Computed properties of WMn2AlB4 (Pmmm)

This crystal was derived from CrMn2AlB4 (Pmmm; itself a constructed crystal) by replacing Cr by W.

Structure relaxed by r2SCAN in our DFT code. Relaxed separately: the hybrid HSE06 (our DFT code) and PBEsol (our DFT code).

Computing times, on virtual CPUs of a shared AMD EPYC server
Method | k-points | One run
r2SCAN (our DFT code) | 14×13×5 | 2.1 min on 1 CPU
PBEsol (our DFT code) | 14×13×5 | 66 s on 1 CPU
rSCAN (VASP) | 14×13×5 | not given
HSE06 (our DFT code) | 11×11×4 | 46 s on 8 CPUs
HSE12s (our DFT code) | 11×11×4 | 55 s on 8 CPUs
PBEsol+DMFT (w2dynamics) | 12×12×4 | not given
One run is the wall time to compute the 8-atom cell from scratch, at fixed geometry with those k-points, plus any analysis of its bands, orbitals and charges, which differs between methods. DMFT's k-points and times are for primitive cells, which can have fewer atoms, and one run covers its bands and all the iterations of its loop.

r2SCAN tends to overstate a metal's moments. The formation energy's elemental references include antiferromagnetic fcc Mn. HSE06 tends to make a metal's bands too wide and its moments too large, so a GGA is often nearer to measurement. The density of states is a broadened average over interpolated bands, and can be 20% or more from the value at the Fermi level itself. Bulk WMn2AlB4 was computed with parallel spins. At its relaxed geometry under PBEsol, one antiparallel start ends within 15 meV per magnetic atom, so the true order is left open. That test may not hold for r2SCAN, which finds much larger moments.

Property | r2SCAN | HSE06 | PBEsol
Formation energy (eV/atom) | −0.330 | n/a | −0.412
Spin moment per atom (μB) | 0.45 | 0.75 | 0.28
Volume per atom (Å³) | 9.26 | n/a | 9.04
Bulk modulus (GPa) | 232 | n/a | 243
Density of states at E_F (states/eV per atom) | 0.33 | 0.35 | 0.45

It has no band gap in r2SCAN, and the states at the Fermi level are mainly Mn d. It has none in HSE06 or HSE12s either. The hybrid HSE12s in our DFT code disagrees on the spin moment per atom, giving 0.99 μB. OFR2 in the program VASP has no result, as it failed a test of convergence. Dynamical mean-field theory (PBEsol+DMFT in w2dynamics; U = 6 eV and J = 0.76 eV on Mn d) describes the paramagnet at 600 K. Such results depend on U and J. The paramagnet is a metal whose quasiparticles are damped, so its mass enhancement is rough. It has a mass enhancement of 2.6 and unscreened d moments of up to 1.1 μB.

At 0 K, PBEsol finds no imaginary vibration at the zone centre.

The crystal is orthorhombic (Pmmm). Its primitive cell in fractional coordinates:
a, b, c = 3.056, 2.981, 8.136 Å; α, β, γ = 90°, 90°, 90°
B 0.5 0 0.2302
B 0.5 0 0.7698
B 0.5 0.5 0.1153
B 0.5 0.5 0.8847
Al 0.5 0 0.5
W 0 0 0
Mn 0 0.5 0.2967
Mn 0 0.5 0.7033